Relaxed crystal structures

TiVP (P-62m), relaxed in r2SCAN:
{"group": "P-62m", "cell": {"a": 6.5, "c": 3.359}, "sites": [["Ti", "3f", 0.4058, 0, 0], ["V", "3g", 0.7454, 0, 0.5], ["P", "1a", 0, 0, 0], ["P", "2d", "1/3", "2/3", 0.5]]}

Ti3V3Si2B (P-62m), relaxed in r2SCAN:
{"group": "P-62m", "cell": {"a": 6.539, "c": 3.274}, "sites": [["Ti", "3f", 0.3872, 0, 0], ["V", "3g", 0.7637, 0, 0.5], ["B", "1a", 0, 0, 0], ["Si", "2d", "1/3", "2/3", 0.5]]}

TiCrSi (P-62m), relaxed in r2SCAN:
{"group": "P-62m", "cell": {"a": 6.585, "c": 3.319}, "sites": [["Ti", "3f", 0.4066, 0, 0], ["Cr", "3g", 0.7456, 0, 0.5], ["Si", "1a", 0, 0, 0], ["Si", "2d", "1/3", "2/3", 0.5]]}

Ti3V3BP2 (P-62m), relaxed in r2SCAN:
{"group": "P-62m", "cell": {"a": 6.376, "c": 3.3}, "sites": [["Ti", "3f", 0.3943, 0, 0], ["V", "3g", 0.7606, 0, 0.5], ["B", "1a", 0, 0, 0], ["P", "2d", "1/3", "2/3", 0.5]]}

Ti3Cr3SiP2 (P-62m), relaxed in r2SCAN:
{"group": "P-62m", "cell": {"a": 6.319, "c": 3.561}, "sites": [["Ti", "3f", 0.4183, 0, 0], ["Cr", "3g", 0.7498, 0, 0.5], ["Si", "1a", 0, 0, 0], ["P", "2d", "1/3", "2/3", 0.5]]}

Ti3Fe3Si2B (P-62m), relaxed in r2SCAN:
{"group": "P-62m", "cell": {"a": 6.261, "c": 3.214}, "sites": [["Ti", "3f", 0.3875, 0, 0], ["Fe", "3g", 0.7644, 0, 0.5], ["B", "1a", 0, 0, 0], ["Si", "2d", "1/3", "2/3", 0.5]]}
